Relaxed structures from a DFT study of the reaction C5H4N* + H2 → pyridine + H* at a full inhibitor layer of pyridine (bound by pyridine → C5H4N* + ½ H2; 4.7 per nm²) on bare Cu(111)

They can include metastable forms and reference structures, such as a clean host or a free molecule. Learned potentials proposed many of the starting structures, and made any amorphous part.

A slab (C30Cu108H25N6), relaxed in r2SCAN+rVV10 with the first 54 atoms held:
169
Lattice="13.0813 0 0 -6.5407 11.3288 0 0 0 27.5" pbc="T T F"
Cu 2.907 0 6
Cu 7.267 0 6
Cu 11.628 0 6
Cu 0.727 1.259 6
Cu 5.087 1.259 6
Cu 9.448 1.259 6
Cu -1.454 2.518 6
Cu 2.907 2.518 6
Cu 7.267 2.518 6
Cu 0.727 3.776 6
Cu 5.087 3.776 6
Cu 9.448 3.776 6
Cu -1.454 5.035 6
Cu 2.907 5.035 6
Cu 7.267 5.035 6
Cu -3.634 6.294 6
Cu 0.727 6.294 6
Cu 5.087 6.294 6
Cu -1.454 7.552 6
Cu 2.907 7.552 6
Cu 7.267 7.552 6
Cu -3.634 8.811 6
Cu 0.727 8.811 6
Cu 5.087 8.811 6
Cu -5.814 10.07 6
Cu -1.454 10.07 6
Cu 2.907 10.07 6
Cu 1.454 0 8.056
Cu 5.814 0 8.056
Cu 10.174 0 8.056
Cu -0.727 1.259 8.056
Cu 3.634 1.259 8.056
Cu 7.994 1.259 8.056
Cu 1.454 2.518 8.056
Cu 5.814 2.518 8.056
Cu 10.174 2.518 8.056
Cu -0.727 3.776 8.056
Cu 3.634 3.776 8.056
Cu 7.994 3.776 8.056
Cu -2.907 5.035 8.056
Cu 1.454 5.035 8.056
Cu 5.814 5.035 8.056
Cu -0.727 6.294 8.056
Cu 3.634 6.294 8.056
Cu 7.994 6.294 8.056
Cu -2.907 7.552 8.056
Cu 1.454 7.552 8.056
Cu 5.814 7.552 8.056
Cu -5.087 8.811 8.056
Cu -0.727 8.811 8.056
Cu 3.634 8.811 8.056
Cu -2.907 10.07 8.056
Cu 1.454 10.07 8.056
Cu 5.814 10.07 8.056
Cu 2.179 1.246 10.036
Cu 0.004 0.003 10.078
Cu 8.711 0.006 10.137
Cu 6.545 1.234 10.051
Cu 10.903 1.238 10.145
Cu -0.017 2.504 10.107
Cu 4.368 2.486 10.124
Cu 8.747 2.499 10.113
Cu 2.198 3.762 10.095
Cu 6.527 3.771 10.124
Cu 10.894 3.774 10.06
Cu -0.018 5.034 10.068
Cu 4.365 5.009 10.104
Cu -2.219 6.305 10.129
Cu 2.166 6.28 10.075
Cu 4.382 7.55 10.116
Cu 8.702 7.531 10.057
Cu -0.014 7.557 10.113
Cu -2.173 8.788 10.134
Cu 2.159 8.804 10.078
Cu -4.389 10.067 10.106
Cu 4.384 10.054 10.108
Cu -2.179 11.304 10.105
Cu 8.713 5.011 10.152
Cu 6.515 6.269 10.165
Cu 6.538 8.792 10.159
Cu -0.016 10.05 10.156
Cu 7.309 2.469 12.045
Cu 2.874 0.023 12.12
Cu 5.16 1.222 12.127
Cu 0.76 1.326 12.127
Cu 2.889 2.486 12.123
Cu 0.73 3.81 12.097
Cu 2.855 5.047 12.126
Cu -1.452 5.06 12.073
Cu 0.7 6.26 12.113
Cu 2.873 7.536 12.051
Cu -3.697 8.828 12.062
Cu 2.931 10.031 12.07
Cu 7.266 0 12.197
Cu 11.709 0.019 12.165
Cu 9.453 1.137 12.218
Cu -1.409 2.593 12.167
Cu 5.08 3.652 12.194
Cu 9.535 3.765 12.195
Cu 7.248 4.889 12.2
Cu 5.014 6.249 12.215
Cu 9.409 6.345 12.197
Cu -1.482 7.495 12.246
Cu 7.286 7.539 12.172
Cu 5.048 8.715 12.237
Cu 0.799 8.825 12.181
Cu -1.575 9.992 12.202
Cu -5.82 10.125 12.188
H 2.213 1.275 13.121
C 6.184 0.374 13.842
C 10.485 2.92 13.838
C 4.118 5.492 13.834
C 8.074 6.739 13.851
C 5.964 10.598 13.856
N 4.455 4.172 14.016
C -0.706 7.59 14.031
N -1.337 10.765 14.034
N 9.892 1.707 14.073
N 7.569 5.482 14.064
N 0.425 8.352 14.066
N 5.485 9.335 14.096
H 3.068 7.149 14.706
H 0.252 1.026 14.781
H 7.39 1.85 14.822
H -1.563 4.559 14.765
H -4.279 8.506 14.821
C -2.075 3.62 14.942
C 3.373 6.118 14.852
C 12.95 0.026 14.956
C 6.624 1.098 14.965
C 8.428 7.499 14.977
H 4.324 2.442 15.127
C 4.065 3.494 15.104
H 1.911 9.3 15.126
C 1.023 8.68 15.216
C -1.889 10.562 15.231
C 9.82 1.187 15.298
H 7.018 3.976 15.35
C 7.432 4.977 15.288
H -2.134 6.551 15.252
C -1.225 7.138 15.255
C 5.465 8.819 15.326
H -2.676 9.818 15.274
H 9.367 0.203 15.373
H 5.127 7.792 15.413
C 3.001 5.434 15.998
C 3.351 4.092 16.127
C 6.098 0.853 16.223
C 10.89 3.108 16.226
C 6.349 10.838 16.242
C 8.282 6.985 16.258
C 10.288 1.867 16.413
C 7.781 5.698 16.422
C 0.539 8.256 16.441
C 5.874 9.546 16.435
C -1.463 11.243 16.362
C -0.61 7.467 16.454
H 2.415 5.931 16.764
H 3.054 3.507 16.989
H 0.135 0.109 17.086
H 6.461 1.404 17.086
H -1.799 3.663 17.072
H 8.551 7.585 17.122
H -1.917 11.033 17.323
H 10.203 1.417 17.395
H 7.654 5.257 17.403
H -1.028 7.123 17.395
H 1.041 8.547 17.356
H 5.835 9.094 17.418
